Relaxed surfaces of TbIr15La16O48 (P-1)

Miller indices refer to the conventional cell with roughly a = 11.7 Å, b = 9.6 Å, c = 12.4 Å, alpha = 120.0°, beta = 61.9°, gamma = 90.1°. A slab's termination, or an adsorbate's site, needn't be the most stable one. Unless it was free, the lattice is the bulk crystal's, which may come from another functional.

A (001) slab (30 Ir, 32 La, 96 O and 2 Tb atoms), relaxed in r2SCAN with the first 84 atoms held:
160
Lattice="9.6521 0 0 0.0395 11.8017 0 0 0 33.7386" pbc="T T F"
Ir 0.319 0.042 12.347
Ir 5.186 2.98 12.346
Ir 0.401 5.917 12.344
Ir 5.206 8.881 12.346
O 2.27 0.228 12.966
O 7.151 2.794 12.977
O 2.352 6.098 13.026
O 7.176 8.685 12.958
O 0.174 4.166 13.408
O 4.954 4.758 13.434
O 0.14 10.043 13.403
O 4.934 10.654 13.44
La 6.731 0.434 13.5
La 1.917 2.559 13.588
La 6.79 6.344 13.564
La 1.911 8.441 13.573
O 9.357 1.207 13.994
O 4.548 1.79 13.988
O 9.404 7.05 13.986
O 4.561 7.695 13.968
Ir 8.487 8.853 14.548
Ir 3.551 0.02 14.589
Ir 8.471 3.028 14.556
Ir 3.655 5.922 14.621
O 2.742 4.145 15.232
O 7.538 4.784 15.215
O 2.711 10.03 15.206
O 7.597 10.567 15.188
La 5.349 3.399 15.642
La 0.528 5.514 15.638
La 5.284 9.235 15.609
La 0.569 11.401 15.618
O 7.251 1.861 15.68
O 2.304 1.206 15.809
O 2.346 7.098 15.792
O 7.165 7.725 15.773
O 4.902 11.669 16.107
O 0.129 3.162 16.186
O 4.96 5.751 16.223
O 0.132 9.05 16.183
Tb 6.901 0.039 16.869
Ir 2.097 3.001 16.871
Ir 6.921 5.94 16.869
Ir 2.093 8.879 16.867
O 8.882 6.129 17.516
O 8.94 0.211 17.631
O 4.058 2.83 17.556
O 4.061 8.718 17.553
O 1.844 4.781 17.947
O 1.886 10.673 17.929
O 6.677 4.154 17.965
La 3.621 0.479 18.121
La 8.558 2.644 18.13
La 3.662 6.366 18.101
La 8.493 8.481 18.097
O 6.591 10.018 18.058
O 1.479 1.85 18.533
O 6.304 7.096 18.524
O 1.448 7.734 18.507
O 6.245 1.313 18.551
Ir 0.6 0.058 19.15
Ir 0.535 5.957 19.117
Ir 5.355 3.027 19.191
Ir 5.371 8.851 19.182
O 4.485 10.673 19.745
O 9.281 4.184 19.77
O 4.438 4.829 19.752
O 9.294 10.09 19.751
La 2.279 3.438 20.165
La 7.052 5.536 20.174
La 2.273 9.321 20.151
La 7.111 11.446 20.239
O 8.908 1.226 20.299
O 4.05 1.837 20.336
O 8.888 7.122 20.305
O 4.016 7.714 20.331
O 1.838 5.782 20.713
O 6.666 3.195 20.78
O 6.691 9.086 20.761
O 1.92 11.652 20.772
Ir 3.832 0.036 21.392
Ir 8.636 2.999 21.393
Ir 3.789 5.963 21.394
Ir 8.656 8.9 21.393
Tb 3.339 5.758 7.776
Ir 9.09 3.985 8.045
Ir 4.167 10.785 8.072
O 5.529 0.124 8.538
O 0.72 2.745 8.555
O 7.441 4.626 8.596
O 5.202 6.072 8.582
O 2.486 10.234 8.602
O 0.309 8.795 8.889
La 0.424 0.26 8.964
O 3.202 4.087 8.969
La 5.147 2.461 9.133
O 2.63 7.2 9.091
O 8.175 10.899 9.132
La 9.613 6.574 9.231
La 5.274 8.462 9.194
O 7.486 7.626 9.444
O 2.918 1.292 9.491
O 7.537 1.81 9.47
Ir 6.669 5.871 10.04
Ir 1.909 8.902 10.029
Ir 6.765 0.097 10.138
Ir 1.971 2.95 10.121
O 5.735 4.104 10.692
O 1.051 4.829 10.69
O 5.928 10.037 10.772
O 1.101 10.709 10.766
La 8.502 9.355 10.952
La 8.461 3.302 11.055
La 3.623 11.432 11.112
O 0.59 1.726 11.157
La 3.576 5.52 11.152
O 5.359 1.228 11.28
O 5.431 7.062 11.323
O 0.71 7.726 11.361
O 8.075 5.687 11.599
O 3.29 9.043 11.644
O 3.233 3.208 11.748
O 8.075 11.699 11.721
O 5.722 0.267 22.029
O 0.898 2.789 21.976
O 5.725 6.152 22.077
O 0.967 8.724 22.085
O 3.516 10.054 22.255
O 8.361 4.792 22.443
La 5.289 8.513 22.436
O 3.646 4.219 22.453
O 8.341 10.62 22.465
La 0.476 0.415 22.742
O 3.11 1.136 22.926
La 5.465 2.615 22.862
La 0.617 6.385 22.885
O 7.988 1.815 23.049
O 8.01 7.836 23.047
O 3.22 7.074 23.093
Ir 2.276 2.983 23.479
Ir 2.356 9.022 23.627
Ir 7.108 5.986 23.658
Ir 6.957 11.733 23.666
O 5.645 10.346 24.196
O 6.23 4.333 24.349
O 1.513 4.64 24.285
O 1.462 10.676 24.294
O 1.12 1.821 24.618
La 8.958 3.513 24.605
La 3.974 5.263 24.634
O 5.682 1.045 24.674
O 1.133 7.94 24.721
La 8.966 9.342 24.71
O 8.663 5.762 24.839
La 3.481 0.221 24.938
O 3.715 2.986 24.851
O 8.352 11.506 24.98
O 6.224 7.072 25.084
O 3.579 9.319 25.181
Ir 5.432 8.709 25.255

A (01-2) slab (30 Ir, 32 La, 96 O and 2 Tb atoms), relaxed in r2SCAN with the first 64 atoms held:
160
Lattice="11.8017 0 0 -5.8376 15.9228 0 0 0 26.0987" pbc="T T F"
O 6.097 1.981 11.038
O 6.137 9.893 11.04
O 0.179 2.11 11.089
O 0.206 9.978 11.054
La 3.416 6.002 11.481
La 9.298 5.973 11.483
La -2.483 13.938 11.499
La 3.353 13.85 11.52
Tb 0 0 11.62
Ir 5.901 0 11.62
Ir 5.929 3.965 11.614
Ir 0.031 4.053 11.593
Ir 5.946 7.936 11.639
Ir 0.019 7.986 11.602
Ir 5.934 11.87 11.647
Ir 0.035 11.958 11.626
La 8.447 1.984 11.742
La 2.611 2.072 11.721
La -3.334 9.95 11.757
La 2.548 9.92 11.759
O 5.758 5.944 12.186
O -0.173 6.029 12.2
O 5.786 13.813 12.151
O -0.132 13.942 12.202
O -1.733 8.408 12.602
O 4.144 8.362 12.629
O -1.745 11.558 12.644
O 4.114 0.427 12.658
O 4.153 3.595 12.663
O 10.059 3.578 12.651
O 4.139 11.502 12.651
O 9.978 0.393 12.794
O 7.055 0.429 13.335
O 1.194 3.597 13.304
O 7.09 3.567 13.332
O 1.15 8.382 13.324
O 7.108 8.364 13.345
O 1.207 11.543 13.335
O 1.271 0.412 13.379
O 7.116 11.534 13.363
O 2.777 5.96 13.747
O 8.688 5.966 13.765
O -3.056 13.966 13.806
O 2.832 13.95 13.813
La -0.384 9.963 14.239
La 5.503 9.97 14.21
La 5.498 1.987 14.265
La -0.394 2.056 14.296
Ir -2.875 7.95 14.315
Ir 2.949 7.942 14.31
Ir 2.983 0.039 14.415
Ir 8.807 0.03 14.41
Ir 2.966 3.99 14.362
Ir 8.867 3.99 14.362
La 6.326 5.924 14.429
Ir 2.986 11.941 14.368
Ir -2.892 11.962 14.357
La 0.434 5.993 14.46
La 0.478 13.94 14.486
La 6.393 13.933 14.515
O 3.151 9.937 14.919
O -2.737 9.953 14.912
O 3.155 2.02 14.978
O 9.046 2.014 14.959
O 7.33 0.094 7.933
O 7.519 3.847 7.869
O 1.655 3.948 7.887
O 1.53 11.964 7.938
O 1.517 0.408 8.007
O 7.652 8.118 7.984
O 1.557 8.166 8.014
O 7.318 11.568 8.056
O 3.792 2.21 8.497
La 6.373 2.066 8.611
La 0.223 2.15 8.597
La 0.475 10.077 8.648
O 3.31 13.993 8.57
Ir 3.411 15.91 8.62
Ir 3.481 4.048 8.655
Ir -2.411 7.973 8.704
La 5.978 9.912 8.665
La 6.681 13.885 8.677
O 9.348 1.898 8.761
Ir 9.301 3.861 8.765
O 9.103 5.874 8.827
O 3.228 6.029 8.792
O -2.135 9.881 8.755
Ir 3.366 12.042 8.791
La 0.805 5.979 8.886
La 6.726 5.954 8.91
Ir 3.353 8.058 8.869
O -2.916 13.625 8.932
La 0.711 14.005 8.993
Ir 3.126 0.547 9.104
O 3.319 10.073 9.15
Ir -2.791 11.644 9.153
O 5.162 15.652 9.578
O -0.77 4.243 9.728
O 5.147 4.321 9.767
O 5.119 7.701 9.788
O 5.106 12.275 9.818
O -0.932 7.575 9.908
O -0.954 12.217 9.888
O -0.992 15.693 9.924
O -3.839 15.655 10.523
O 7.661 4.297 10.75
O 1.761 4.447 10.728
O -4.118 12.345 10.726
O 1.746 12.325 10.739
O 7.665 7.533 10.776
O 1.759 7.597 10.81
O 1.793 15.499 10.758
O -1.207 4.409 15.206
O 4.632 4.476 15.247
O -1.16 7.573 15.17
O -1.164 12.343 15.195
O 4.736 12.354 15.193
O 4.712 15.53 15.235
O -1.112 15.535 15.26
O 4.799 7.758 15.361
O 7.859 7.469 15.963
O -3.88 12.373 16.034
O 2.054 7.577 16.115
O 2.131 4.17 16.216
O 7.953 4.164 16.191
O 2.204 12.142 16.242
O 2.241 15.633 16.31
O -3.653 15.722 16.284
O 0.247 9.938 16.726
La 9.551 5.85 16.988
La 3.792 13.945 17.04
Ir 6.215 3.705 17.135
Ir 0.253 7.863 17.081
O 6.809 10.037 17.144
La -2.126 13.976 17.103
Ir 0.419 0.115 17.239
O 6.453 1.801 17.229
O 0.554 2.006 17.215
Ir 0.396 3.881 17.226
O 5.988 5.688 17.23
La 3.541 5.769 17.21
Tb 6.047 7.956 17.234
Ir 0.41 11.957 17.157
O 6.216 14.084 17.218
O 0.257 5.846 17.264
La 2.784 9.709 17.275
La -2.491 9.967 17.306
Ir 6.495 11.994 17.282
Ir 0.522 15.85 17.344
La 3.262 1.837 17.435
La 9.136 1.91 17.418
O 0.444 13.919 17.404
O 10.364 3.779 18.027
O -1.566 7.986 17.979
O 4.813 11.746 17.963
O -1.402 11.863 18.007
O 10.415 0.157 18.086
O 4.452 3.647 18.074
O 4.079 8.045 18.116
O 4.514 0.014 18.161

A (1-12) slab (30 Ir, 32 La, 96 O and 2 Tb atoms), relaxed in r2SCAN with the first 61 atoms held:
160
Lattice="11.3556 0 0 -3.2152 14.8777 0 0 0 27.6991" pbc="T T F"
O 2.663 8.196 11.569
La 5.317 9.048 11.643
Tb 0 0 11.691
Ir 5.678 0 11.691
La 2.824 5.83 11.739
O 3.965 1.212 11.798
O 5.478 6.682 11.813
O 0.435 6.039 12.125
La 8.066 6.401 12.187
O 3.714 10.779 12.26
O -2.082 11.072 12.449
O -1.412 13.833 12.424
O 0.826 10.36 12.451
Ir -0.28 12.143 12.475
Ir 5.289 12.112 12.497
O 1.474 13.236 12.481
O 6.821 13.412 12.627
La 5.81 3.065 12.701
O 2.102 3.363 12.774
O 8.405 2.772 13.033
O -1.43 8.234 13.07
La -0.299 3.604 13.15
Ir 2.527 9.409 13.23
Ir 8.218 9.441 13.204
La 8.487 0.376 13.349
O 6.499 10.627 13.382
O -0.11 1.196 13.539
O 6.156 0.627 13.648
La 2.531 0.97 13.738
O 9.486 5.381 13.779
Ir 5.386 6.689 13.92
O 6.541 4.943 13.987
O 3.602 5.636 13.961
Ir -0.284 6.703 13.97
O 7.154 7.812 13.968
O 4.259 8.463 13.972
O 1.294 8.025 14.161
La 8.364 12.458 14.263
O 4.579 12.811 14.333
O 4.319 2.814 14.603
O -0.387 12.221 14.576
Ir 2.595 4.002 14.741
Ir 8.273 4.002 14.741
La 2.205 13.042 14.71
La -0.23 9.84 14.772
O 0.872 5.19 14.879
O 2.363 10.661 14.907
O 8.752 10.07 15.15
La 4.967 10.424 15.219
O 0.682 14.856 15.321
O 9.392 0.192 15.514
Ir 5.475 1.301 15.512
O 1.588 2.368 15.521
O 10.005 3.061 15.495
O -2.284 14.419 15.51
Ir -0.196 1.314 15.562
O 7.06 2.623 15.703
La 2.66 7.034 15.744
O -0.965 7.377 15.834
O 5.3 6.808 15.943
O 6.832 12.255 16.1
O -1.133 14.521 7.574
O 3.828 11.404 7.81
Ir 5.361 10.239 8.113
O 4.011 14.736 8.068
O 6.375 11.8 8.162
Ir 3.176 13.025 8.221
La 3.405 4.381 8.301
O -0.617 4.58 8.308
O -1.84 11.744 8.287
Ir -2.426 13.566 8.34
O 10.808 0.151 8.366
O 5.804 4.235 8.406
O 4.087 8.916 8.387
O 7.024 9.275 8.424
O -1.456 9.053 8.544
La 8.439 4.946 8.615
La 6.155 1.797 8.74
O 8.48 2.61 8.84
Ir 2.668 7.974 8.979
Ir 8.439 7.997 8.951
O 3.68 2.133 9.054
La -0.363 2.318 9.086
Ir -0.44 10.579 9.064
O 3.833 6.28 9.373
O 7.022 6.777 9.409
O 1.359 9.654 9.44
O 1.172 6.89 9.522
La 5.736 13.738 9.492
O 2.099 14.196 9.691
O 1.671 4.151 9.883
La -0.181 14.619 9.951
Ir -0.064 5.375 10.096
Ir 5.655 5.454 10.103
O 9.616 6.646 10.116
O 8.095 13.251 10.064
La 8.035 10.887 10.163
O -0.05 12.075 10.35
O 1.361 1.444 10.694
O 5.818 11.443 10.724
La 2.329 11.669 10.681
O 6.667 1.654 10.94
Ir 2.899 2.763 10.866
Ir 8.425 2.758 10.916
O 10.223 3.806 10.918
O 7.321 4.531 10.917
O 9.572 1.082 10.972
O 4.462 4.12 11.082
La 0.161 8.375 11.178
O 7.654 8.794 11.395
O 4.187 13.665 11.546
La 5.586 4.45 16.229
La 7.984 7.598 16.153
Ir 5.136 13.443 16.252
Ir -0.528 13.481 16.308
O 8.118 5.176 16.372
O 3.438 14.677 16.427
O 3.133 4.707 16.56
La -0.728 5.068 16.718
O 6.465 9.415 16.895
Ir 2.244 10.693 17.001
Ir 8.005 10.769 16.976
O 4.032 11.793 16.995
O 3.331 8.975 17.148
O 0.438 9.678 17.064
O 1.19 12.56 17.113
O -1.729 12.06 17.218
La 8.51 1.595 17.376
O 4.735 1.993 17.359
La 2.392 1.873 17.642
O -0.241 1.411 17.716
O 1.116 6.786 17.691
Ir -0.581 8.053 17.833
La 7.968 13.772 17.797
O 9.113 9.271 17.878
O 0.984 3.673 18.031
Tb 5.129 7.923 18.048
O -0.647 14.43 18.15
O 5.662 14.066 18.156
Ir 2.391 5.119 18.403
La 2.238 14.527 18.475
O 9.749 6.463 18.627
O 7.124 7.132 18.61
La -0.163 11.244 18.734
O 6.786 1.699 18.873
Ir 10.675 3.141 18.929
Ir 5.543 3.202 18.862
O 3.594 6.607 18.923
O 7.498 11.48 18.9
O 3.673 3.778 19.121
O 2.195 10.655 19.061
La 4.725 11.791 19.184
Ir 8.173 5.548 19.26
La 1.978 8.379 19.3
O 6.681 4.471 19.57
O -0.269 9.011 19.633
O 9.357 4.05 19.74
La 7.679 9.224 19.669
O 5.433 9.408 19.681
O 3.226 13.245 19.856
